Relaxed structures: Ce(001) on ThO2(111) (fluorite structure)

The metal film is strained to fit the substrate, and the learned potential PET-MAD placed it. DFT then relaxed the substrate's upper half and the film's two nearest planes, with the rest of the film rigid.

The interface (24 Ce, 30 O and 15 Th atoms), relaxed in r2SCAN+rVV10:
69
Lattice="5.9258 3.4213 0 -1.9753 10.2637 0 0 0 28.4033" pbc="T T F"
O -0.001 2.281 5.5
O 3.949 2.281 5.5
O 1.974 5.703 5.5
O -0.001 9.124 5.5
O 3.949 9.124 5.5
Th 1.973 1.142 6.263
Th -0.002 4.563 6.263
Th 3.948 4.563 6.263
Th 1.973 7.984 6.263
Th 3.948 11.405 6.263
O 1.974 3.421 7.082
O 5.925 3.421 7.082
O -0.001 6.842 7.082
O 3.949 6.842 7.082
O 1.974 10.264 7.082
O 1.975 1.14 8.637
O 0 4.561 8.637
O 3.951 4.561 8.637
O 1.975 7.983 8.637
O 3.95 11.404 8.637
Th 0 0 9.46
Th 1.975 3.421 9.46
Th 0 6.843 9.46
Th 3.951 6.843 9.46
Th 1.975 10.264 9.46
O 0.005 2.284 10.284
O 3.955 2.285 10.279
O 1.981 5.703 10.279
O -0.005 9.121 10.278
O 3.946 9.12 10.279
O 2.004 3.436 11.875
O 5.922 3.43 11.875
O 0.013 6.82 11.86
O 3.956 6.834 11.875
O 1.962 10.286 11.86
Th -0.013 2.272 12.691
Th 3.947 2.284 12.688
Th 1.976 5.695 12.688
Th -0.004 9.129 12.665
Th 3.954 9.115 12.666
O 1.963 8.02 13.427
O 3.973 11.374 13.426
O 1.974 1.192 13.513
O 0.044 4.532 13.511
O 3.996 4.588 13.601
Ce 1.838 8.16 15.808
Ce 4.065 11.207 15.807
Ce -0.1 4.505 15.89
Ce -0.104 11.337 15.889
Ce 4.953 3.558 15.999
Ce 3.604 5.951 15.985
Ce 2.487 3.709 18.113
Ce 1.275 6.884 18.14
Ce 4.358 8.489 18.137
Ce -0.355 9.801 18.139
Ce 2.637 11.357 18.126
Ce 5.487 5.452 18.447
Ce 2.055 1.572 20.393
Ce 5.018 3.283 20.393
Ce 0.409 4.423 20.393
Ce 3.372 6.134 20.393
Ce -1.237 7.274 20.393
Ce 1.726 8.985 20.393
Ce -0.249 2.143 22.704
Ce 2.714 3.853 22.704
Ce 1.068 6.704 22.704
Ce 4.031 8.415 22.704
Ce -0.578 9.555 22.704
Ce 2.385 11.266 22.704

The strained film alone (24 Ce atoms), relaxed in r2SCAN+rVV10:
24
Lattice="5.9258 3.4213 0 -1.9753 10.2637 0 0 0 28.4033" pbc="T T F"
Ce 2.541 9.447 15.8
Ce -0.693 7.603 15.944
Ce -0.187 4.652 16.123
Ce 2.954 12.902 16.109
Ce 1.967 1.295 16.236
Ce 3.093 6.222 16.232
Ce 1.327 6.903 18.118
Ce -0.275 9.683 18.119
Ce 2.299 3.628 18.171
Ce 5.272 5.327 18.181
Ce 4.264 8.591 18.236
Ce 2.641 11.385 18.241
Ce 2.055 1.572 20.393
Ce 5.018 3.283 20.393
Ce 0.409 4.423 20.393
Ce 3.372 6.134 20.393
Ce -1.237 7.274 20.393
Ce 1.726 8.985 20.393
Ce -0.249 2.143 22.704
Ce 2.714 3.853 22.704
Ce 1.068 6.704 22.704
Ce 4.031 8.415 22.704
Ce -0.578 9.555 22.704
Ce 2.385 11.266 22.704

The substrate's slab alone (30 O and 15 Th atoms), relaxed in r2SCAN+rVV10:
45
Lattice="5.9258 3.4213 0 -1.9753 10.2637 0 0 0 28.4033" pbc="T T F"
O -0.001 2.281 5.5
O 3.949 2.281 5.5
O 1.974 5.703 5.5
O -0.001 9.124 5.5
O 3.949 9.124 5.5
Th 1.973 1.142 6.263
Th -0.002 4.563 6.263
Th 3.948 4.563 6.263
Th 1.973 7.984 6.263
Th 3.948 11.405 6.263
O 1.974 3.421 7.082
O 5.925 3.421 7.082
O -0.001 6.842 7.082
O 3.949 6.842 7.082
O 1.974 10.264 7.082
O 1.975 1.14 8.637
O 0 4.561 8.637
O 3.951 4.561 8.637
O 1.975 7.983 8.637
O 3.95 11.404 8.637
Th 0 0 9.46
Th 1.975 3.421 9.46
Th 0 6.843 9.46
Th 3.951 6.843 9.46
Th 1.975 10.264 9.46
O 0 2.28 10.284
O 3.951 2.28 10.284
O 1.976 5.702 10.284
O 0 9.123 10.284
O 3.951 9.123 10.284
O 0.001 0.001 11.839
O 1.976 3.422 11.839
O 0.001 6.843 11.839
O 3.951 6.843 11.839
O 1.976 10.264 11.839
Th 0 2.282 12.657
Th 3.951 2.282 12.657
Th 1.976 5.703 12.657
Th 0 9.124 12.657
Th 3.951 9.124 12.657
O 1.976 1.141 13.42
O 0.001 4.563 13.42
O 3.952 4.563 13.42
O 1.976 7.984 13.42
O 3.952 11.405 13.42

The strained film alone (24 Ce atoms), relaxed in r2SCAN+rVV10:
24
Lattice="5.9258 3.4213 0 -1.9753 10.2637 0 0 0 28.4033" pbc="T T F"
Ce 1.997 1.636 15.849
Ce 4.96 3.347 15.849
Ce 0.35 4.487 15.849
Ce 3.314 6.198 15.849
Ce -1.296 7.338 15.849
Ce 1.668 9.049 15.849
Ce -0.185 2.276 18.073
Ce 2.778 3.987 18.073
Ce 1.132 6.838 18.073
Ce 4.095 8.549 18.073
Ce -0.514 9.689 18.073
Ce 2.449 11.4 18.073
Ce 2.07 1.668 20.301
Ce 5.033 3.379 20.301
Ce 0.424 4.519 20.301
Ce 3.387 6.23 20.301
Ce -1.222 7.37 20.301
Ce 1.741 9.081 20.301
Ce -0.234 2.238 22.611
Ce 2.729 3.949 22.611
Ce 1.083 6.8 22.611
Ce 4.046 8.511 22.611
Ce -0.563 9.651 22.611
Ce 2.399 11.362 22.611
